Relaxed structures from a DFT study of an N dangling bond (backed by three Ga) near the interface of SiO2 on GaN(1-100)

They can include metastable forms and reference structures, such as a clean host or a free molecule. Learned potentials proposed many of the starting structures, and made any amorphous part.

A periodic cell (Ga80H3N80O70Si35, charge +2, net moment 1 μB), relaxed in r2SCAN:
268
Lattice="12.7344 0 0 0 10.3688 0 -0.7418 0.9081 25.2844" pbc="T T T"
N 10.898 4.707 0.419
Ga 10.908 2.732 0.589
N 4.574 4.839 0.616
Ga 10.936 7.938 0.648
Ga 1.396 8.04 0.6
N 10.855 9.89 0.639
N 1.466 10.029 0.594
Ga 1.406 2.793 0.677
N 7.718 4.612 0.699
N 1.397 4.745 0.665
Ga 7.742 8.015 0.69
Ga 4.595 2.88 0.791
Ga 4.553 8.06 0.798
N 4.625 10.012 0.825
Ga 7.735 2.697 0.936
N 7.701 9.983 0.901
Ga 12.523 0.236 1.485
Ga 9.341 5.363 1.542
Ga 12.485 5.423 1.465
N 12.514 2.185 1.57
Ga 6.17 5.423 1.644
Ga 2.97 5.477 1.583
N 9.346 7.31 1.626
N 12.552 7.375 1.587
Ga 9.35 0.209 1.715
Ga 2.987 0.279 1.684
N 2.984 2.23 1.679
N 9.408 2.154 1.723
N 2.923 7.418 1.669
N 6.162 7.366 1.683
Ga 6.151 0.265 1.831
N 6.114 2.204 1.828
Ga 12.511 2.819 3.405
N 2.971 4.806 3.432
N 9.348 4.77 3.421
N 12.505 4.782 3.35
Ga 12.531 8.004 3.417
N 12.527 9.967 3.374
Ga 9.373 2.818 3.512
Ga 2.967 2.851 3.492
N 6.152 4.798 3.493
Ga 2.941 8.021 3.493
Ga 6.16 7.996 3.514
Ga 9.351 7.967 3.458
N 9.353 9.924 3.523
N 2.965 9.977 3.499
Ga 6.15 2.849 3.598
N 6.15 9.944 3.611
Ga 1.351 5.425 4.327
Ga 10.945 5.415 4.338
Ga 1.351 0.245 4.359
Ga 4.54 0.243 4.446
Ga 7.773 0.224 4.443
Ga 10.962 0.219 4.37
N 1.357 2.2 4.378
N 7.776 2.182 4.448
N 10.962 2.175 4.411
Ga 4.546 5.439 4.389
Ga 7.769 5.418 4.381
N 1.356 7.376 4.415
N 4.539 7.384 4.426
N 7.764 7.362 4.422
N 10.957 7.364 4.392
N 4.537 2.197 4.457
Ga 1.36 2.833 6.203
Ga 10.937 2.825 6.225
N 1.361 4.787 6.193
N 4.556 4.793 6.241
N 7.76 4.781 6.236
N 10.932 4.781 6.204
Ga 1.365 8.013 6.239
Ga 7.759 8.005 6.248
Ga 10.948 8.002 6.225
N 1.364 9.969 6.218
N 10.945 9.956 6.227
Ga 4.55 2.84 6.259
Ga 7.768 2.828 6.259
Ga 4.545 8.013 6.255
N 4.545 9.964 6.278
N 7.762 9.956 6.279
N 2.948 2.192 7.149
Ga 2.947 5.43 7.122
Ga 6.164 5.424 7.137
Ga 9.353 5.416 7.149
Ga 12.512 5.422 7.132
Ga 2.945 10.608 7.141
Ga 6.156 10.604 7.14
Ga 12.519 10.601 7.14
N 6.16 2.191 7.164
N 9.355 2.187 7.188
N 12.518 2.184 7.155
N -0.204 7.373 7.207
N 2.949 7.382 7.207
N 6.146 7.374 7.171
N 9.36 7.368 7.169
Ga 9.362 10.6 7.155
Ga -0.231 2.837 8.96
Ga 2.956 2.841 8.951
Ga 6.165 2.845 8.972
Ga 9.34 2.831 9.013
N -0.228 4.789 8.992
N 2.948 4.795 8.975
N 6.167 4.793 8.997
N 9.346 4.78 9.01
Ga -0.202 8.003 9.043
Ga 2.95 8.018 9.043
Ga 6.149 8.007 8.993
Ga 9.36 8.011 8.989
N -0.222 9.954 8.998
N 2.954 9.969 9.003
N 6.157 9.958 8.983
N 9.351 9.967 9.006
Ga 4.577 10.598 9.845
N 1.367 2.171 9.863
N 4.562 2.183 9.871
N 10.937 2.194 9.939
Ga 4.555 5.441 9.856
Ga 7.763 5.406 9.937
Ga 10.923 5.409 9.948
Ga 1.358 5.451 9.889
N 7.752 7.357 9.887
Ga 1.35 10.585 9.879
Ga 7.742 10.623 9.879
Ga 10.935 10.605 9.921
N 7.73 2.211 9.952
N 4.545 7.393 9.984
N 10.942 7.361 9.965
N 1.39 7.398 10.081
Ga 1.336 2.887 11.619
Ga 4.584 2.875 11.647
N 1.341 4.83 11.715
N 4.558 4.815 11.677
Ga 7.758 8.022 11.669
N 4.558 9.947 11.739
N 7.709 9.969 11.686
Ga 7.696 2.86 11.806
Ga 10.95 2.863 11.769
N 7.771 4.793 11.824
N 10.905 4.799 11.816
Ga 4.581 7.996 11.827
Ga 10.933 7.987 11.782
N 1.381 9.914 11.791
N 10.953 9.936 11.753
Ga 1.367 7.969 11.983
Ga 2.971 10.721 12.318
N 9.329 2.106 12.463
N 2.948 2.224 12.51
N -0.165 2.137 12.615
Ga 2.964 5.37 12.623
Ga 9.319 10.573 12.613
N 6.082 2.164 12.735
Ga 6.141 5.381 12.679
N 6.216 7.346 12.677
N 9.302 7.424 12.682
Ga -0.231 10.549 12.723
Ga 6.169 10.581 12.684
Ga -0.232 5.355 12.777
Ga 9.342 5.436 12.832
N -0.253 7.313 12.925
N 3.077 7.349 13.083
O 2.876 4.422 14.147
Si 2.885 2.84 14.174
O 5.89 4.427 14.213
O 6.039 9.6 14.219
O 9.121 9.793 14.21
Si 0.034 2.729 14.254
O -0.134 4.315 14.272
Si 6.35 8.032 14.299
Si 9.203 8.196 14.283
O -0.081 9.596 14.29
Si 5.736 2.841 14.35
Si 12.166 8.078 14.531
O 9.544 5.118 14.608
O 1.517 2.21 14.761
O 4.25 2.281 14.807
Si 3.551 7.414 14.796
O 7.799 7.643 14.927
O 10.614 7.83 14.958
O 11.659 1.882 15.055
O 5.132 7.271 15.072
O 6.638 2.158 15.457
H 2.604 9.525 15.512
O 3.442 9.027 15.564
O 2.782 6.453 15.806
O 0.168 7.378 15.778
Si 9.41 4.721 16.164
O 7.938 4.138 16.438
Si 11.382 2.274 16.603
O 10.434 3.548 16.594
Si 7.306 2.721 16.817
O 8.277 1.49 17.116
O 0.075 2.675 17.241
O 9.638 5.873 17.269
O 10.792 1.024 17.427
Si 0.086 7.604 17.4
Si 3.903 9.222 17.372
Si 2.78 6.406 17.452
O 0.393 9.193 17.561
O 2.749 10.319 17.567
O 3.696 7.709 17.822
O 1.272 6.641 17.956
O 5.292 9.698 17.997
O 6.361 3.008 18.076
O 3.435 5.104 18.112
Si 9.365 1.079 18.2
O 11.486 7.308 18.217
Si 1.413 10.012 18.493
Si 10.125 6.537 18.655
Si 0.445 2.527 18.809
O 9.014 10.021 18.786
O 0.844 0.989 19.105
O 1.664 3.49 19.094
O 8.938 7.509 19.149
O 9.407 2.243 19.324
O 4.181 2.814 19.327
Si 3.133 4.032 19.32
Si 5.773 2.6 19.516
O 1.918 8.998 19.607
Si 5.666 9.893 19.631
O 11.941 2.959 19.719
O 6.094 1.056 19.827
Si 8.565 8.904 19.846
O 10.463 5.604 19.951
O 6.942 8.985 20.041
Si 10.602 2.396 20.418
O 4.32 9.611 20.499
O 6.385 3.448 20.747
O 3.184 4.698 20.773
O 3.367 7.253 20.849
Si 2.943 8.787 20.831
O 10.921 0.905 20.919
O 8.193 5.332 21.161
O 5.52 5.863 21.218
O 9.428 9.112 21.21
Si 9.79 5.077 21.343
O 10.113 3.491 21.488
Si 3.922 5.912 21.509
Si 6.715 4.811 21.552
O 12.066 8.985 21.761
Si 10.727 9.92 21.785
O 2.056 9.148 22.108
O 10.373 5.76 22.721
Si 0.583 9.288 22.785
O 3.491 5.827 23.075
O 0.325 10.875 23.101
O 6.706 4.683 23.169
O 10.541 10.445 23.292
O 2.636 0.88 23.838
O 8.217 11.042 23.819
O 8.281 6.606 23.942
O 5.433 11.07 23.882
Si 9.887 6.471 24.107
O 5.637 6.825 24.128
O 0.565 8.425 24.145
Si 9.749 1.042 24.279
Si 1.103 1.287 24.254
Si 6.907 5.86 24.255
O 10.093 2.607 24.36
O 0.795 2.851 24.36
Si 4.044 6.634 24.356
O 10.45 7.934 24.365
Si 6.866 1.169 24.54
Si 4.035 1.301 24.495
O 4.077 2.897 24.534
O 3.48 8.114 24.508
H 7.056 8.725 24.467
O 6.957 2.743 24.658
H 0.685 5.991 24.983

A periodic cell (Ga80H3N80O70Si35, net moment 1 μB), relaxed in HSE06:
268
Lattice="12.7344 0 0 0 10.3688 0 -0.7418 0.9081 25.2844" pbc="T T T"
N 10.895 4.701 0.423
Ga 10.905 2.727 0.599
N 4.574 4.835 0.634
Ga 1.393 8.044 0.608
N 1.463 10.035 0.607
Ga 1.404 2.793 0.692
N 7.714 4.609 0.703
N 1.396 4.746 0.675
Ga 10.933 7.934 0.657
Ga 7.738 8.016 0.702
N 10.852 9.888 0.652
Ga 4.594 2.877 0.807
Ga 4.551 8.054 0.807
N 4.622 10.009 0.833
Ga 7.732 2.695 0.944
N 7.697 9.985 0.91
Ga 12.52 0.237 1.501
Ga 9.339 5.362 1.547
Ga 12.483 5.423 1.474
N 12.511 2.187 1.578
Ga 2.969 5.479 1.597
N 9.343 7.31 1.63
N 12.551 7.376 1.592
Ga 9.347 0.211 1.725
Ga 2.986 0.28 1.695
N 2.982 2.231 1.687
N 9.404 2.155 1.727
Ga 6.171 5.424 1.654
N 2.92 7.42 1.675
N 6.159 7.367 1.69
Ga 6.147 0.266 1.84
N 6.113 2.205 1.836
Ga 12.51 2.822 3.417
N 2.972 4.809 3.437
N 9.348 4.774 3.42
N 12.505 4.785 3.352
Ga 12.532 8.006 3.426
N 12.528 9.971 3.378
Ga 9.372 2.821 3.522
Ga 2.967 2.853 3.504
N 6.154 4.801 3.496
Ga 2.942 8.023 3.503
Ga 6.159 7.997 3.526
Ga 9.351 7.969 3.468
N 9.352 9.928 3.527
N 2.966 9.981 3.502
Ga 6.15 2.851 3.609
N 6.149 9.947 3.613
Ga 1.352 5.428 4.34
Ga 10.946 5.418 4.347
Ga 1.353 0.248 4.372
Ga 10.963 0.221 4.382
N 1.357 2.205 4.379
N 7.776 2.186 4.448
N 10.961 2.179 4.411
Ga 4.548 5.441 4.401
Ga 7.769 5.42 4.391
N 1.356 7.379 4.414
N 4.54 7.387 4.426
N 7.764 7.365 4.422
N 10.958 7.368 4.39
Ga 4.54 0.246 4.459
Ga 7.77 0.226 4.455
N 4.537 2.201 4.457
Ga 1.364 2.834 6.215
Ga 10.941 2.828 6.236
N 1.364 4.791 6.192
N 4.559 4.795 6.239
N 7.762 4.784 6.233
N 10.937 4.785 6.2
Ga 1.371 8.017 6.25
Ga 10.955 8.007 6.233
N 1.368 9.973 6.213
N 10.951 9.961 6.224
Ga 4.551 2.841 6.271
Ga 7.767 2.829 6.27
Ga 4.546 8.016 6.267
Ga 7.759 8.008 6.259
N 4.545 9.967 6.275
N 7.76 9.96 6.278
N 2.95 2.195 7.145
Ga 2.951 5.432 7.137
Ga 6.165 5.427 7.15
Ga 12.518 5.426 7.145
N 6.161 2.194 7.16
N 9.357 2.191 7.181
N 12.521 2.19 7.151
Ga 9.357 5.419 7.154
N -0.199 7.378 7.202
N 2.952 7.384 7.201
N 6.148 7.377 7.166
N 9.366 7.371 7.157
Ga -0.207 10.603 7.157
Ga 2.947 10.608 7.161
Ga 6.151 10.604 7.161
Ga 9.364 10.603 7.159
Ga -0.217 2.835 8.972
Ga 2.96 2.835 8.966
Ga 6.158 2.84 8.984
Ga 9.344 2.831 9.02
N -0.219 4.792 8.988
N 2.954 4.793 8.969
N 6.169 4.792 8.99
N 9.354 4.781 8.997
Ga 6.143 8.014 9.005
Ga 9.371 8.014 8.987
N -0.205 9.963 8.99
N 2.955 9.969 8.99
N 6.145 9.964 8.983
N 9.354 9.97 8.991
Ga -0.18 8.015 9.055
Ga 2.955 8.023 9.056
N 1.37 2.176 9.858
N 4.564 2.184 9.864
N 7.734 2.209 9.939
N 10.941 2.198 9.928
Ga 4.557 5.439 9.873
Ga 7.768 5.404 9.933
Ga 10.931 5.412 9.947
Ga 1.37 5.454 9.905
N 7.764 7.356 9.857
N 10.953 7.364 9.948
Ga 1.378 10.579 9.934
Ga 4.55 10.591 9.905
Ga 7.737 10.62 9.876
Ga 10.947 10.605 9.912
N 4.549 7.389 9.978
N 1.4 7.398 10.077
Ga 1.379 2.87 11.635
Ga 7.771 8.025 11.643
Ga 4.549 2.844 11.664
N 1.362 4.832 11.714
N 4.561 4.8 11.675
N 10.953 9.942 11.724
N 4.532 9.957 11.724
N 7.718 9.968 11.671
Ga 7.682 2.847 11.803
Ga 10.971 2.863 11.766
N 7.782 4.78 11.797
N 10.911 4.801 11.802
Ga 4.574 8.023 11.843
Ga 10.96 7.996 11.773
N 1.385 9.931 11.757
Ga 1.411 8.012 12.013
N 9.336 2.097 12.443
N 2.949 2.224 12.514
N -0.159 2.145 12.61
N 6.247 7.33 12.607
N 9.32 7.416 12.646
Ga 9.326 10.554 12.599
N 6.087 2.136 12.723
Ga 2.984 5.409 12.651
Ga 6.141 5.377 12.654
Ga -0.202 10.542 12.691
Ga 6.134 10.54 12.663
Ga 2.961 10.613 12.714
Ga -0.209 5.37 12.751
Ga 9.343 5.431 12.816
N -0.24 7.322 12.906
N 3.102 7.366 13.1
O 2.883 4.443 14.148
Si 0.039 2.758 14.242
Si 2.892 2.859 14.156
O -0.181 4.338 14.246
O 5.984 4.4 14.176
O 6.094 9.531 14.183
O 9.154 9.764 14.193
H 2.886 10.277 14.196
Si 5.752 2.832 14.331
Si 6.372 7.962 14.252
Si 9.216 8.169 14.253
O -0.223 9.612 14.263
Si 12.151 8.077 14.511
O 9.47 5.079 14.597
O 1.509 2.296 14.775
O 4.267 2.348 14.811
O 5.21 7.073 14.938
Si 3.634 7.479 14.881
O 7.826 7.597 14.885
O 10.607 7.759 14.934
O 11.659 1.924 15.053
O 6.648 2.148 15.449
O 3.692 8.911 15.679
O 2.848 6.448 15.836
O 0.161 7.387 15.757
Si 9.358 4.72 16.156
O 7.898 4.137 16.487
Si 11.364 2.304 16.589
O 10.388 3.556 16.589
Si 7.265 2.713 16.823
O 8.237 1.492 17.156
O 0.027 2.724 17.266
O 9.594 5.872 17.264
Si 3.896 9.159 17.285
O 10.769 1.045 17.398
Si 0.094 7.583 17.376
Si 2.783 6.412 17.466
O 0.397 9.156 17.588
O 2.791 10.286 17.644
O 1.244 6.583 17.925
O 3.628 7.703 17.957
O 5.281 9.625 18.006
O 6.305 2.985 18.076
O 3.414 5.094 18.144
Si 9.362 1.091 18.195
O 11.479 7.28 18.183
Si 1.441 9.984 18.483
Si 10.112 6.545 18.629
Si 0.436 2.503 18.809
O 9.037 10.037 18.803
O 0.815 0.963 19.06
O 1.654 3.455 19.116
O 8.943 7.528 19.144
O 9.426 2.245 19.328
Si 3.104 4.036 19.339
O 4.163 2.833 19.397
Si 5.745 2.577 19.524
Si 5.63 9.861 19.598
O 1.848 9.007 19.678
O 6.044 1.033 19.826
O 11.961 2.938 19.766
Si 8.557 8.918 19.841
O 10.433 5.618 19.942
O 6.943 9.001 20.044
Si 10.604 2.401 20.429
O 4.315 9.585 20.523
O 6.4 3.421 20.748
O 3.116 4.707 20.798
Si 2.924 8.793 20.841
O 3.336 7.258 20.933
O 10.896 0.921 20.969
O 8.168 5.333 21.165
O 5.481 5.817 21.23
O 9.424 9.113 21.213
Si 9.768 5.087 21.328
O 10.099 3.507 21.483
Si 6.696 4.79 21.548
Si 3.884 5.897 21.531
O 12.058 8.997 21.782
Si 10.713 9.92 21.797
O 2.061 9.17 22.143
O 10.346 5.764 22.717
Si 0.584 9.299 22.793
O 3.489 5.793 23.109
O 0.313 10.882 23.124
O 6.709 4.681 23.172
O 10.523 10.424 23.314
O 8.211 11.042 23.837
O 2.628 0.894 23.857
O 5.427 11.071 23.898
O 8.273 6.607 23.96
Si 9.878 6.463 24.111
O 5.632 6.815 24.139
O 0.556 8.439 24.154
Si 9.744 1.033 24.294
Si 1.096 1.291 24.27
Si 6.903 5.854 24.258
O 10.089 2.595 24.375
O 0.789 2.852 24.375
Si 4.041 6.618 24.372
O 10.444 7.919 24.382
Si 4.031 1.301 24.51
O 3.48 8.095 24.527
H 7.038 8.731 24.472
Si 6.86 1.168 24.553
O 4.077 2.893 24.553
O 6.949 2.739 24.667
H 0.685 5.989 24.995

A periodic cell (Ga80H3N80O70Si35, charge -1), relaxed in HSE06:
268
Lattice="12.7344 0 0 0 10.3688 0 -0.7418 0.9081 25.2844" pbc="T T T"
N 10.894 4.705 0.424
Ga 10.905 2.731 0.602
N 4.575 4.841 0.632
Ga 1.392 8.049 0.61
N 1.462 10.04 0.605
Ga 1.403 2.798 0.693
N 7.714 4.614 0.703
N 1.395 4.751 0.674
Ga 10.932 7.938 0.662
Ga 7.738 8.021 0.705
N 10.851 9.893 0.654
Ga 4.594 2.882 0.808
Ga 4.551 8.059 0.81
N 4.622 10.015 0.832
Ga 7.732 2.7 0.946
N 7.697 9.991 0.909
Ga 12.519 0.242 1.507
Ga 12.483 5.427 1.48
N 12.511 2.191 1.576
Ga 9.338 5.366 1.553
Ga 2.968 5.483 1.599
N 9.342 7.315 1.63
N 12.551 7.38 1.591
Ga 9.346 0.216 1.73
Ga 2.986 0.285 1.698
N 2.982 2.236 1.683
N 9.403 2.16 1.726
Ga 6.17 5.428 1.659
N 2.919 7.425 1.673
N 6.159 7.372 1.688
Ga 6.146 0.271 1.843
N 6.113 2.21 1.834
N 12.504 4.788 3.35
Ga 12.509 2.825 3.421
N 2.971 4.813 3.432
N 9.348 4.776 3.418
Ga 12.531 8.009 3.431
N 12.527 9.973 3.376
Ga 9.371 2.823 3.526
Ga 2.966 2.856 3.505
N 6.153 4.803 3.493
Ga 2.941 8.027 3.506
Ga 6.158 8.001 3.53
Ga 9.35 7.972 3.473
N 9.351 9.931 3.526
N 2.965 9.984 3.499
Ga 6.149 2.853 3.611
N 6.148 9.951 3.61
Ga 1.352 5.43 4.344
Ga 10.961 0.224 4.389
Ga 1.352 0.25 4.377
N 1.358 2.207 4.372
N 4.535 2.203 4.45
N 7.774 2.188 4.443
N 10.961 2.181 4.407
Ga 4.547 5.444 4.404
Ga 7.769 5.422 4.397
Ga 10.945 5.419 4.353
N 1.356 7.382 4.41
N 4.539 7.389 4.422
N 7.762 7.367 4.42
N 10.957 7.37 4.387
Ga 4.539 0.248 4.463
Ga 7.77 0.228 4.461
Ga 1.363 2.834 6.218
Ga 10.939 2.825 6.242
N 1.364 4.791 6.186
N 4.557 4.795 6.232
N 7.761 4.783 6.229
N 10.936 4.784 6.196
Ga 10.953 8.006 6.24
N 1.366 9.972 6.21
N 10.949 9.96 6.222
Ga 4.55 2.841 6.271
Ga 7.767 2.827 6.276
Ga 1.369 8.017 6.255
Ga 4.545 8.017 6.272
Ga 7.759 8.008 6.265
N 4.544 9.966 6.27
N 7.759 9.959 6.274
N -0.21 2.188 7.139
N 2.949 2.194 7.138
N 6.154 2.193 7.145
Ga 2.95 5.43 7.139
Ga 12.517 5.424 7.149
N 9.357 2.189 7.172
Ga 6.164 5.425 7.154
Ga 9.356 5.414 7.163
N -0.2 7.376 7.197
N 2.951 7.382 7.196
N 6.147 7.375 7.161
N 9.364 7.368 7.153
Ga -0.209 10.602 7.165
Ga 2.946 10.607 7.165
Ga 6.151 10.605 7.168
Ga 9.363 10.603 7.17
Ga -0.226 2.828 8.976
Ga 2.959 2.83 8.969
Ga 6.163 2.834 8.985
Ga 9.342 2.815 9.036
N -0.218 4.789 8.979
N 2.953 4.79 8.963
N 6.166 4.79 8.981
N 9.353 4.773 8.991
Ga 6.147 8.011 9.011
Ga 9.369 8.01 8.994
N -0.209 9.957 8.987
N 2.953 9.964 8.984
N 6.145 9.958 8.978
N 9.353 9.963 8.989
Ga -0.187 8.012 9.061
Ga 2.954 8.02 9.06
N 1.371 2.17 9.848
N 4.561 2.178 9.853
N 7.718 2.206 9.912
N 10.954 2.195 9.908
Ga 1.367 5.447 9.904
Ga 4.559 5.432 9.872
Ga 7.769 5.39 9.941
N 7.763 7.346 9.854
N 10.951 7.354 9.943
Ga 1.374 10.574 9.934
Ga 4.552 10.586 9.904
Ga 7.74 10.626 9.891
Ga 10.939 10.612 9.929
Ga 10.928 5.396 9.955
N 4.548 7.383 9.972
N 1.399 7.392 10.071
Ga 1.363 2.858 11.63
Ga 7.779 8.028 11.646
Ga 4.565 2.831 11.66
N 1.361 4.824 11.708
N 4.561 4.791 11.668
N 4.529 9.949 11.718
N 10.947 9.933 11.729
N 7.716 9.957 11.671
Ga 7.777 2.799 11.838
Ga 10.875 2.812 11.807
N 7.782 4.764 11.787
N 10.911 4.784 11.792
Ga 4.58 8.017 11.842
Ga 10.944 7.999 11.771
N 1.385 9.923 11.751
Ga 1.402 8.007 12.013
N 2.948 2.222 12.5
N -0.164 2.133 12.601
N 9.334 2.145 12.582
Ga 2.984 5.398 12.64
Ga 6.154 5.354 12.642
N 6.246 7.314 12.601
N 9.319 7.39 12.637
Ga 9.321 10.667 12.622
N 6.087 2.124 12.714
Ga -0.224 5.35 12.739
Ga -0.214 10.538 12.683
Ga 6.144 10.535 12.656
Ga 2.96 10.611 12.704
Ga 9.344 5.394 12.807
N -0.242 7.307 12.9
N 3.102 7.359 13.097
Si 2.895 2.854 14.141
O 2.889 4.44 14.143
Si 0.04 2.744 14.225
O -0.178 4.324 14.242
O 5.982 4.387 14.173
Si 6.372 7.951 14.241
Si 9.214 8.162 14.23
O 6.07 9.515 14.174
O 9.14 9.746 14.165
H 2.886 10.274 14.185
Si 5.756 2.815 14.314
O -0.197 9.597 14.257
Si 12.149 8.069 14.497
O 9.487 5.138 14.609
O 1.515 2.295 14.768
O 4.265 2.34 14.801
O 5.208 7.068 14.941
Si 3.635 7.471 14.867
O 7.824 7.589 14.878
O 10.607 7.766 14.927
O 11.695 1.902 15.072
O 6.625 2.136 15.462
O 3.682 8.902 15.677
O 2.846 6.446 15.833
O 0.155 7.379 15.752
Si 9.365 4.724 16.143
O 7.906 4.133 16.468
Si 11.375 2.314 16.585
O 10.397 3.562 16.582
Si 7.269 2.715 16.809
O 8.237 1.495 17.164
O 0.028 2.748 17.285
O 9.584 5.858 17.283
Si 3.893 9.153 17.275
O 10.781 1.062 17.414
Si 0.089 7.58 17.364
Si 2.778 6.413 17.458
O 0.395 9.152 17.587
O 2.792 10.284 17.645
O 1.24 6.584 17.924
O 3.624 7.702 17.959
O 5.277 9.623 18.002
O 6.326 3.002 18.08
O 3.407 5.095 18.144
Si 9.369 1.103 18.195
O 11.479 7.279 18.184
Si 1.438 9.982 18.477
Si 10.112 6.545 18.629
Si 0.436 2.504 18.819
O 9.05 10.05 18.814
O 0.811 0.96 19.058
O 1.662 3.443 19.143
O 8.948 7.535 19.149
O 9.429 2.256 19.334
Si 3.108 4.039 19.34
O 4.175 2.843 19.396
Si 5.757 2.586 19.517
Si 5.63 9.867 19.589
O 1.846 9.01 19.679
O 6.046 1.038 19.818
O 11.972 2.937 19.791
Si 8.561 8.926 19.84
O 10.437 5.627 19.951
O 6.945 9.01 20.039
Si 10.605 2.406 20.435
O 4.317 9.592 20.521
O 6.404 3.423 20.753
O 3.124 4.714 20.799
Si 2.926 8.801 20.837
O 3.342 7.266 20.938
O 10.889 0.926 20.979
O 8.171 5.339 21.171
O 5.486 5.823 21.231
O 9.42 9.117 21.22
Si 9.771 5.093 21.333
O 10.099 3.513 21.49
Si 3.89 5.904 21.531
Si 6.699 4.793 21.55
O 12.058 9.002 21.784
Si 10.71 9.923 21.802
O 2.062 9.177 22.141
O 10.35 5.768 22.723
Si 0.585 9.307 22.791
O 3.492 5.798 23.109
O 0.315 10.89 23.123
O 6.708 4.686 23.174
O 10.524 10.424 23.321
O 8.211 11.048 23.836
O 2.629 0.901 23.856
O 5.427 11.078 23.897
O 8.274 6.61 23.957
Si 9.878 6.467 24.116
O 5.634 6.821 24.136
O 0.559 8.447 24.153
Si 9.744 1.036 24.298
Si 1.096 1.297 24.271
Si 6.903 5.859 24.26
O 10.089 2.598 24.375
O 0.788 2.858 24.373
Si 4.044 6.624 24.373
O 10.442 7.924 24.384
Si 4.031 1.307 24.511
O 3.484 8.102 24.526
H 7.038 8.737 24.474
Si 6.86 1.173 24.554
O 4.077 2.899 24.551
O 6.95 2.744 24.667
H 0.684 5.994 24.993
